Relaxed crystal structures

BeWO4 (I-4), relaxed in r2SCAN+rVV10:
{"group": "I-4", "cell": {"a": 5.252, "c": 7.772}, "sites": [["W", "2a", 0, 0, 0], ["Be", "2c", 0, 0.5, 0.25], ["O", "8g", 0.0835, 0.2631, 0.1305]]}

AlWO4F (C2/c), relaxed in r2SCAN+rVV10:
{"group": "C2/c", "cell": {"a": 6.889, "b": 8.594, "c": 7.019, "beta": 112.61}, "sites": [["Al", "4b", 0, 0.5, 0], ["W", "4e", 0, 0.1685, 0.25], ["F", "4e", 0, 0.5548, 0.25], ["O", "8f", 0.2156, 0.0529, 0.4105], ["O", "8f", 0.0771, 0.2939, 0.093]]}

Sc2W3O12 (Pbcn), relaxed in r2SCAN+rVV10:
{"group": "Pnca", "cell": {"a": 9.641, "b": 13.141, "c": 9.582}, "sites": [["Sc", "8d", 0.4637, 0.3798, 0.2487], ["W", "4c", 0.25, 0, 0.4782], ["W", "8d", 0.1245, 0.3547, 0.4023], ["O", "8d", 0.0994, 0.1403, 0.0855], ["O", "8d", 0.1176, 0.0538, 0.3731], ["O", "8d", 0.0134, 0.262, 0.3279], ["O", "8d", 0.3211, 0.4038, 0.0865], ["O", "8d", 0.0857, 0.4749, 0.3282], ["O", "8d", 0.3003, 0.3231, 0.3688]]}

BeWO4N2 (P63mc), relaxed in r2SCAN+rVV10:
{"group": "P6_3mc", "cell": {"a": 5.53, "c": 8.996}, "sites": [["Be", "2b", "1/3", "2/3", 0], ["W", "2b", "1/3", "2/3", 0.376], ["O", "2b", "1/3", "2/3", 0.1795], ["O", "6c", 0.4926, 0.5074, 0.9414], ["N", "2a", 0, 0, 0.0999], ["N", "2a", 0, 0, 0.2215]]}

BeWH4CO4 (P63mc), relaxed in r2SCAN+rVV10:
{"group": "P6_3mc", "cell": {"a": 5.543, "c": 8.973}, "sites": [["Be", "2b", "1/3", "2/3", 0], ["W", "2b", "1/3", "2/3", 0.3757], ["O", "2b", "1/3", "2/3", 0.1792], ["O", "6c", 0.4926, 0.5074, 0.9407], ["C", "2a", 0, 0, 0.1744], ["H", "2a", 0, 0, 0.0531], ["H", "6c", 0.8928, 0.1072, 0.214]]}

BeWH4CO4 (F-43m), relaxed in r2SCAN+rVV10:
{"group": "F-43m", "cell": {"a": 7.839}, "sites": [["W", "4a", 0, 0, 0], ["Be", "4c", 0.25, 0.25, 0.25], ["O", "16e", 0.1305, 0.1305, 0.1305], ["C", "4d", 0.75, 0.75, 0.75], ["H", "16e", 0.6698, 0.6698, 0.6698]]}

Be3W3H16C4O12 (P-43n), relaxed in r2SCAN+rVV10:
{"group": "P-43n", "cell": {"a": 9.464}, "sites": [["W", "6c", 0.25, 0.5, 0], ["Be", "6d", 0.25, 0, 0.5], ["O", "24i", 0.1511, 0.1399, 0.4981], ["C", "8e", 0.1363, 0.1363, 0.1363], ["H", "8e", 0.2026, 0.2026, 0.2026], ["H", "24i", 0.034, 0.1867, 0.1216]]}

Be4W2H12C3O8F4 (Cmc21), relaxed in r2SCAN+rVV10:
{"group": "Cmc2_1", "cell": {"a": 16.131, "b": 9.329, "c": 8.721}, "sites": [["Be", "4a", 0, 0.1464, 0.01], ["Be", "8b", 0.3424, 0.1743, 0.9804], ["Be", "4a", 0, 0.1614, 0.3663], ["W", "8b", 0.3369, 0.1718, 0.365], ["F", "4a", 0, 0.1395, 0.1893], ["F", "4a", 0, 0.0116, 0.4463], ["F", "8b", 0.0792, 0.2462, 0.4132], ["O", "8b", 0.3465, 0.1799, 0.1639], ["O", "8b", 0.3416, 0.991, 0.4258], ["O", "8b", 0.2411, 0.2477, 0.4217], ["O", "8b", 0.419, 0.2697, 0.4503], ["C", "4a", 0, 0.4849, 0.1796], ["C", "8b", 0.1723, 0.0054, 0.1668], ["H", "4a", 0, 0.5552, 0.0802], ["H", "4a", 0, 0.5495, 0.284], ["H", "8b", 0.055, 0.4177, 0.179], ["H", "8b", 0.1639, -0.0165, 0.0453], ["H", "8b", 0.1757, 0.1205, 0.1851], ["H", "8b", 0.2291, 0.9538, 0.2055], ["H", "8b", 0.1195, 0.9633, 0.2299]]}

Be2WO4N3F2 (Cmc21), relaxed in r2SCAN+rVV10:
{"group": "Cmc2_1", "cell": {"a": 16.091, "b": 9.31, "c": 8.709}, "sites": [["Be", "4a", 0, 0.1438, 0.01], ["Be", "8b", 0.3427, 0.1734, 0.9782], ["Be", "4a", 0, 0.1622, 0.3664], ["W", "8b", 0.3373, 0.1739, 0.3648], ["F", "4a", 0, 0.1371, 0.1899], ["F", "4a", 0, 0.0155, 0.4514], ["F", "8b", 0.0787, 0.2498, 0.4102], ["O", "8b", 0.3464, 0.1806, 0.1627], ["O", "8b", 0.3424, 0.9926, 0.4251], ["O", "8b", 0.2402, 0.2468, 0.419], ["O", "8b", 0.4184, 0.2735, 0.4513], ["N", "4a", 0, 0.4671, 0.1161], ["N", "4a", 0, 0.5156, 0.2304], ["N", "8b", 0.1787, 0.0103, 0.1044], ["N", "8b", 0.1651, -0.0038, 0.2266]]}

Be3WO4N4F4 (Pna21), relaxed in r2SCAN:
{"group": "Pna2_1", "cell": {"a": 9.175, "b": 10.652, "c": 8.615}, "sites": [["W", "4a", 0.096, 0.1237, 0], ["Be", "4a", 0.0862, 0.6255, 0], ["Be", "4a", 0.0887, 0.1367, 0.391], ["Be", "4a", 0.0611, 0.6126, 0.3617], ["O", "4a", 0.1017, 0.1367, 0.2048], ["O", "4a", 0.9975, 0.988, 0.9434], ["O", "4a", 0.0197, 0.2614, 0.9189], ["O", "4a", 0.2761, 0.1112, 0.9297], ["F", "4a", 0.0676, 0.6103, 0.1791], ["F", "4a", 0.0268, 0.5059, 0.9173], ["F", "4a", 1.0008, 0.7448, 0.9463], ["F", "4a", 0.2531, 0.6394, 0.963], ["N", "4a", 0.7908, 0.1295, 0.1418], ["N", "4a", 0.7328, 0.1174, 0.2516], ["N", "4a", 0.7507, 0.6236, 0.135], ["N", "4a", 0.7291, 0.6382, 0.2585]]}

BeWO4N4 (Cm), relaxed in r2SCAN+rVV10:
{"group": "Cm", "cell": {"a": 9.673, "b": 5.542, "c": 5.543, "beta": 123.91}, "sites": [["Be", "2a", 0, 0, 0], ["W", "2a", 0.2512, 0, 0.7448], ["O", "2a", 0.113, 0, 0.3582], ["O", "2a", 0.1279, 0, 0.8904], ["O", "4b", 0.3782, 0.2624, 0.8787], ["N", "2a", 0.4452, 0, 0.5065], ["N", "2a", 0.5383, 0, 0.4534], ["N", "2a", 0.6996, 0, 0.1171], ["N", "2a", 0.808, 0, 0.3418]]}
